Relaxed structures from a DFT study of CH3C(N)CH2O adsorbed on Cu(111)

They can include metastable forms and reference structures, such as a clean host or a free molecule. Learned potentials proposed many of the starting structures, and made any amorphous part.

A slab (C3Cu64H5NO), relaxed in rev-vdW-DF2 with the first 32 atoms held:
74
Lattice="10.2041 0 0 -5.102 8.837 0 0 0 25" pbc="T T F"
Cu 1.276 0.736 6
Cu 3.826 0.736 6
Cu 6.378 0.736 6
Cu 8.929 0.736 6
Cu 0 2.946 6
Cu 2.551 2.946 6
Cu 5.102 2.946 6
Cu 7.653 2.946 6
Cu -1.276 5.155 6
Cu 1.275 5.155 6
Cu 3.826 5.155 6
Cu 6.378 5.155 6
Cu -2.551 7.364 6
Cu 0 7.364 6
Cu 2.551 7.364 6
Cu 5.102 7.364 6
Cu 0 0 8.083
Cu 2.551 0 8.083
Cu 5.102 0 8.083
Cu 7.653 0 8.083
Cu -1.276 2.209 8.083
Cu 1.275 2.209 8.083
Cu 3.826 2.209 8.083
Cu 6.378 2.209 8.083
Cu -2.551 4.418 8.083
Cu 0 4.418 8.083
Cu 2.551 4.418 8.083
Cu 5.102 4.418 8.083
Cu -3.827 6.628 8.083
Cu -1.276 6.628 8.083
Cu 1.276 6.628 8.083
Cu 3.826 6.628 8.083
Cu -0.014 1.479 10.14
Cu 5.075 1.491 10.145
Cu 7.629 1.488 10.137
Cu 6.341 3.703 10.133
Cu 5.086 5.905 10.128
Cu -1.305 8.112 10.138
Cu 1.254 8.112 10.146
Cu 3.812 8.105 10.129
Cu 2.515 1.493 10.164
Cu -1.304 3.704 10.152
Cu 1.249 3.706 10.151
Cu 3.779 3.689 10.173
Cu -2.554 5.891 10.182
Cu -0.027 5.892 10.181
Cu 2.514 5.899 10.17
Cu -3.85 8.141 10.183
Cu -0.125 2.936 12.128
Cu 3.824 0.744 12.186
Cu 8.863 0.716 12.161
Cu 6.345 0.761 12.216
Cu 7.57 2.948 12.18
Cu 5.065 2.965 12.207
Cu 3.842 5.192 12.202
Cu 6.345 5.17 12.216
Cu -2.569 7.374 12.204
Cu -0.025 7.427 12.179
Cu 2.54 7.405 12.196
Cu 5.074 7.368 12.202
Cu 1.249 0.68 12.343
Cu 2.546 3.017 12.257
Cu -1.342 5.159 12.335
Cu 1.331 5.236 12.255
N 1.216 2.268 13.499
O 0.118 4.941 13.778
C 0.617 2.636 14.582
C 0.306 4.112 14.888
H 9.274 1.44 15.444
H 0.694 0.704 15.524
H -0.604 4.124 15.518
H 1.141 4.496 15.514
C 0.142 1.648 15.607
H 0.239 2.057 16.626

A slab (C3Cu64H5NO), relaxed in rev-vdW-DF2 with the first 32 atoms held:
74
Lattice="10.2041 0 0 -5.102 8.837 0 0 0 25" pbc="T T F"
Cu 1.276 0.736 6
Cu 3.826 0.736 6
Cu 6.378 0.736 6
Cu 8.929 0.736 6
Cu 0 2.946 6
Cu 2.551 2.946 6
Cu 5.102 2.946 6
Cu 7.653 2.946 6
Cu -1.276 5.155 6
Cu 1.275 5.155 6
Cu 3.826 5.155 6
Cu 6.378 5.155 6
Cu -2.551 7.364 6
Cu 0 7.364 6
Cu 2.551 7.364 6
Cu 5.102 7.364 6
Cu 0 0 8.083
Cu 2.551 0 8.083
Cu 5.102 0 8.083
Cu 7.653 0 8.083
Cu -1.276 2.209 8.083
Cu 1.275 2.209 8.083
Cu 3.826 2.209 8.083
Cu 6.378 2.209 8.083
Cu -2.551 4.418 8.083
Cu 0 4.418 8.083
Cu 2.551 4.418 8.083
Cu 5.102 4.418 8.083
Cu -3.827 6.628 8.083
Cu -1.276 6.628 8.083
Cu 1.276 6.628 8.083
Cu 3.826 6.628 8.083
Cu 5.07 1.481 10.146
Cu -1.289 3.702 10.131
Cu 1.251 3.69 10.13
Cu 3.794 3.69 10.132
Cu 6.356 3.694 10.14
Cu -2.572 5.904 10.146
Cu 5.075 5.905 10.145
Cu -3.845 8.121 10.138
Cu 1.263 8.109 10.144
Cu -0.048 1.481 10.178
Cu 2.551 1.471 10.187
Cu 7.636 1.489 10.154
Cu -0.025 5.924 10.17
Cu 2.527 5.918 10.166
Cu -1.287 8.123 10.161
Cu 3.796 8.126 10.178
Cu 6.386 0.829 12.131
Cu 1.225 0.752 12.204
Cu -0.031 2.975 12.211
Cu 2.509 2.97 12.21
Cu 5.066 3.007 12.169
Cu 7.638 3.019 12.18
Cu 1.239 5.134 12.202
Cu 3.807 5.144 12.203
Cu -1.303 5.178 12.206
Cu 6.353 5.172 12.219
Cu -0.021 7.34 12.242
Cu 2.538 7.281 12.24
Cu -2.601 7.362 12.184
Cu 5.113 7.357 12.181
Cu 8.918 0.805 12.331
Cu 3.712 0.771 12.362
N 5.159 0.12 13.489
O 2.827 8.527 13.756
C 0.538 8.832 14.678
C 2.04 8.644 14.9
H 7.475 0.675 15.511
H 2.165 7.745 15.542
H -1.249 8.366 15.764
C 4.784 0.098 15.905
H 4.499 1.153 16.061
H 0.201 8.579 16.806

A slab (C3Cu64H5NO), relaxed in rev-vdW-DF2 with the first 32 atoms held:
74
Lattice="10.2041 0 0 -5.102 8.837 0 0 0 25" pbc="T T F"
Cu 1.276 0.736 6
Cu 3.826 0.736 6
Cu 6.378 0.736 6
Cu 8.929 0.736 6
Cu 0 2.946 6
Cu 2.551 2.946 6
Cu 5.102 2.946 6
Cu 7.653 2.946 6
Cu -1.276 5.155 6
Cu 1.275 5.155 6
Cu 3.826 5.155 6
Cu 6.378 5.155 6
Cu -2.551 7.364 6
Cu 0 7.364 6
Cu 2.551 7.364 6
Cu 5.102 7.364 6
Cu 0 0 8.083
Cu 2.551 0 8.083
Cu 5.102 0 8.083
Cu 7.653 0 8.083
Cu -1.276 2.209 8.083
Cu 1.275 2.209 8.083
Cu 3.826 2.209 8.083
Cu 6.378 2.209 8.083
Cu -2.551 4.418 8.083
Cu 0 4.418 8.083
Cu 2.551 4.418 8.083
Cu 5.102 4.418 8.083
Cu -3.827 6.628 8.083
Cu -1.276 6.628 8.083
Cu 1.276 6.628 8.083
Cu 3.826 6.628 8.083
Cu 5.083 1.49 10.13
Cu -1.302 3.688 10.138
Cu 1.254 3.694 10.146
Cu 3.803 3.683 10.131
Cu -0.025 5.908 10.145
Cu 2.53 5.904 10.14
Cu -3.841 8.107 10.145
Cu 1.252 8.125 10.132
Cu 3.804 8.124 10.146
Cu -0.025 1.471 10.162
Cu 2.511 1.478 10.17
Cu 7.654 1.474 10.187
Cu 6.346 3.72 10.178
Cu -2.588 5.904 10.178
Cu 5.079 5.897 10.154
Cu -1.311 8.108 10.166
Cu 5.025 7.31 12.132
Cu 1.285 0.766 12.243
Cu 3.826 0.778 12.202
Cu 6.336 0.76 12.21
Cu -0.023 2.989 12.184
Cu 2.517 2.957 12.206
Cu 5.061 2.958 12.211
Cu 7.614 2.981 12.204
Cu -1.264 5.149 12.181
Cu 3.756 5.131 12.18
Cu 1.249 5.167 12.219
Cu -2.486 7.417 12.239
Cu 0 7.386 12.202
Cu 2.479 7.364 12.169
Cu 6.313 5.13 12.331
Cu 8.842 0.818 12.363
N 5.025 8.725 13.49
O -3.418 6.544 13.757
C -4.822 8.377 14.678
C -3.91 7.169 14.9
H 5.707 6.449 15.513
H -3.069 7.508 15.542
H -0.092 1.332 15.79
C 9.984 0.245 15.905
H 8.904 0.057 16.02
H -4.807 8.746 16.816

A slab (C3Cu64H5NO), relaxed in rev-vdW-DF2 with the first 32 atoms held:
74
Lattice="10.2041 0 0 -5.102 8.837 0 0 0 25" pbc="T T F"
Cu 1.276 0.736 6
Cu 3.826 0.736 6
Cu 6.378 0.736 6
Cu 8.929 0.736 6
Cu 0 2.946 6
Cu 2.551 2.946 6
Cu 5.102 2.946 6
Cu 7.653 2.946 6
Cu -1.276 5.155 6
Cu 1.275 5.155 6
Cu 3.826 5.155 6
Cu 6.378 5.155 6
Cu -2.551 7.364 6
Cu 0 7.364 6
Cu 2.551 7.364 6
Cu 5.102 7.364 6
Cu 0 0 8.083
Cu 2.551 0 8.083
Cu 5.102 0 8.083
Cu 7.653 0 8.083
Cu -1.276 2.209 8.083
Cu 1.275 2.209 8.083
Cu 3.826 2.209 8.083
Cu 6.378 2.209 8.083
Cu -2.551 4.418 8.083
Cu 0 4.418 8.083
Cu 2.551 4.418 8.083
Cu 5.102 4.418 8.083
Cu -3.827 6.628 8.083
Cu -1.276 6.628 8.083
Cu 1.276 6.628 8.083
Cu 3.826 6.628 8.083
Cu -0.023 1.49 10.145
Cu 7.633 1.485 10.139
Cu -1.293 3.698 10.142
Cu -0.037 5.908 10.132
Cu 2.524 5.901 10.131
Cu 5.08 5.911 10.138
Cu -1.308 8.119 10.126
Cu 1.245 8.118 10.13
Cu 2.531 1.507 10.174
Cu 5.079 1.504 10.156
Cu 1.274 3.685 10.189
Cu 3.798 3.686 10.163
Cu 6.336 3.699 10.176
Cu -2.596 5.899 10.161
Cu -3.868 8.111 10.178
Cu 3.824 8.102 10.183
Cu 3.726 5.181 12.138
Cu 3.8 0.714 12.176
Cu 6.369 0.743 12.194
Cu 1.249 0.778 12.201
Cu 8.906 0.764 12.211
Cu -0.034 2.97 12.223
Cu 7.655 2.957 12.201
Cu -1.309 5.171 12.208
Cu 1.199 5.199 12.19
Cu 6.373 5.177 12.246
Cu -2.546 7.398 12.192
Cu -0.035 7.384 12.204
Cu 2.476 7.411 12.183
Cu 5.131 2.917 12.252
Cu 2.486 2.979 12.344
Cu 5.12 7.453 12.37
N 4.89 5.895 13.525
O 3.941 3.244 13.8
C 4.879 5.369 14.698
C 4.241 3.995 14.935
H 3.315 4.189 15.521
H 4.922 3.425 15.602
H 5.537 7.13 15.735
C 5.457 6.049 15.905
H 6.468 5.652 16.102
H 4.851 5.853 16.803

A slab (C3Cu64H5NO), relaxed in rev-vdW-DF2 with the first 32 atoms held:
74
Lattice="10.2041 0 0 -5.102 8.837 0 0 0 25" pbc="T T F"
Cu 1.276 0.736 6
Cu 3.826 0.736 6
Cu 6.378 0.736 6
Cu 8.929 0.736 6
Cu 0 2.946 6
Cu 2.551 2.946 6
Cu 5.102 2.946 6
Cu 7.653 2.946 6
Cu -1.276 5.155 6
Cu 1.275 5.155 6
Cu 3.826 5.155 6
Cu 6.378 5.155 6
Cu -2.551 7.364 6
Cu 0 7.364 6
Cu 2.551 7.364 6
Cu 5.102 7.364 6
Cu 0 0 8.083
Cu 2.551 0 8.083
Cu 5.102 0 8.083
Cu 7.653 0 8.083
Cu -1.276 2.209 8.083
Cu 1.275 2.209 8.083
Cu 3.826 2.209 8.083
Cu 6.378 2.209 8.083
Cu -2.551 4.418 8.083
Cu 0 4.418 8.083
Cu 2.551 4.418 8.083
Cu 5.102 4.418 8.083
Cu -3.827 6.628 8.083
Cu -1.276 6.628 8.083
Cu 1.276 6.628 8.083
Cu 3.826 6.628 8.083
Cu -0.028 1.487 10.136
Cu 2.527 1.492 10.143
Cu -1.305 3.706 10.146
Cu 1.249 3.709 10.133
Cu 2.519 5.912 10.132
Cu -3.855 8.114 10.143
Cu -1.296 8.113 10.142
Cu 3.799 8.102 10.133
Cu 5.091 1.488 10.186
Cu 7.618 1.481 10.156
Cu 3.815 3.687 10.169
Cu 6.346 3.692 10.152
Cu -2.572 5.895 10.166
Cu -0.053 5.898 10.183
Cu 5.094 5.893 10.168
Cu 1.251 8.141 10.175
Cu 7.656 2.888 12.144
Cu 3.755 0.737 12.182
Cu 8.937 0.717 12.178
Cu 1.241 0.751 12.216
Cu 0.009 2.945 12.172
Cu 2.489 2.971 12.202
Cu 1.252 5.179 12.207
Cu 3.765 5.2 12.207
Cu 6.315 5.194 12.25
Cu -2.587 7.415 12.185
Cu -0.023 7.399 12.199
Cu 2.527 7.378 12.213
Cu 5.07 7.378 12.211
Cu 6.37 0.706 12.333
Cu 4.977 3.001 12.252
Cu -1.252 5.248 12.351
N 7.714 4.293 13.499
O 5.942 2.145 13.759
C 7.269 4.025 14.675
C 6.416 2.775 14.91
H 7.054 2.075 15.493
H 5.57 3.058 15.57
H -1.757 5.497 15.701
C -2.643 4.873 15.878
H 6.702 5.537 16.078
H 7.71 4.255 16.776
